Relaxed crystal structures

Re6RuPt (P-6m2), relaxed in r2SCAN:
{"group": "P-6m2", "cell": {"a": 5.53, "c": 4.391}, "sites": [["Pt", "1c", "1/3", "2/3", 0], ["Re", "3j", 0.8386, 0.1614, 0], ["Ru", "1f", "2/3", "1/3", 0.5], ["Re", "3k", 0.1613, 0.8387, 0.5]]}

W6RuPt (Pm-3), relaxed in r2SCAN:
{"group": "Pm-3", "cell": {"a": 4.995}, "sites": [["Pt", "1a", 0, 0, 0], ["Ru", "1b", 0.5, 0.5, 0.5], ["W", "6f", 0.2528, 0, 0.5]]}

Re2Os7Pt (P-6m2), relaxed in r2SCAN:
{"group": "P-6m2", "cell": {"a": 2.747, "c": 21.795}, "sites": [["Pt", "1a", 0, 0, 0], ["Re", "2h", "1/3", "2/3", 0.1047], ["Os", "2g", 0, 0, 0.202], ["Os", "2h", "1/3", "2/3", 0.3024], ["Os", "2g", 0, 0, 0.4011], ["Os", "1d", "1/3", "2/3", 0.5]]}

W5PtC4 (P-6m2), relaxed in r2SCAN:
{"group": "P-6m2", "cell": {"a": 2.892, "c": 15.88}, "sites": [["Pt", "1e", "2/3", "1/3", 0], ["W", "2g", 0, 0, 0.1431], ["W", "2g", 0, 0, 0.3208], ["W", "1b", 0, 0, 0.5], ["C", "2h", "1/3", "2/3", 0.2309], ["C", "2h", "1/3", "2/3", 0.4103]]}

Tc6RuPt (P-6m2), relaxed in r2SCAN:
{"group": "P-6m2", "cell": {"a": 5.494, "c": 4.342}, "sites": [["Pt", "1c", "1/3", "2/3", 0], ["Tc", "3j", 0.8393, 0.1607, 0], ["Ru", "1f", "2/3", "1/3", 0.5], ["Tc", "3k", 0.16, 0.84, 0.5]]}

Re6OsPt (P-6m2), relaxed in r2SCAN:
{"group": "P-6m2", "cell": {"a": 5.535, "c": 4.399}, "sites": [["Pt", "1c", "1/3", "2/3", 0], ["Re", "3j", 0.8383, 0.1617, 0], ["Os", "1f", "2/3", "1/3", 0.5], ["Re", "3k", 0.1625, 0.8375, 0.5]]}

Re6OsPt (P-6m2), relaxed in PBEsol:
{"group": "P-6m2", "cell": {"a": 5.514, "c": 4.386}, "sites": [["Pt", "1c", "1/3", "2/3", 0], ["Re", "3j", 0.8378, 0.1622, 0], ["Os", "1f", "2/3", "1/3", 0.5], ["Re", "3k", 0.1628, 0.8372, 0.5]]}

Re7Os2Pt (Amm2), relaxed in r2SCAN:
{"group": "Amm2", "cell": {"a": 4.385, "b": 13.875, "c": 4.776}, "sites": [["Pt", "2a", 0, 0, 0], ["Re", "4d", 0, 0.2003, -0.0054], ["Re", "4d", 0, 0.4, 0.0021], ["Re", "2b", 0.5, 0, 0.3422], ["Os", "4e", 0.5, 0.2012, 0.3319], ["Re", "4e", 0.5, 0.3969, 0.3308]]}

Re6IrPt (P-6m2), relaxed in r2SCAN:
{"group": "P-6m2", "cell": {"a": 5.544, "c": 4.387}, "sites": [["Pt", "1c", "1/3", "2/3", 0], ["Re", "3j", 0.8401, 0.1599, 0], ["Ir", "1f", "2/3", "1/3", 0.5], ["Re", "3k", 0.1598, 0.8402, 0.5]]}

Re8OsPt (P21/m), relaxed in r2SCAN:
{"group": "P2_1/m", "cell": {"a": 5.524, "b": 4.4, "c": 13.863, "beta": 119.87}, "sites": [["Pt", "2e", 0.3337, 0.25, 0.8669], ["Os", "2e", 0.3331, 0.25, 0.2667], ["Re", "2e", 0.3207, 0.25, 0.0636], ["Re", "2e", 0.3306, 0.25, 0.4643], ["Re", "2e", 0.328, 0.25, 0.6658], ["Re", "2e", 0.8383, 0.25, 0.0638], ["Re", "2e", 0.8382, 0.25, 0.2705], ["Re", "2e", 0.8309, 0.25, 0.4651], ["Re", "2e", 0.8368, 0.25, 0.6659], ["Re", "2e", 0.8371, 0.25, 0.8698]]}
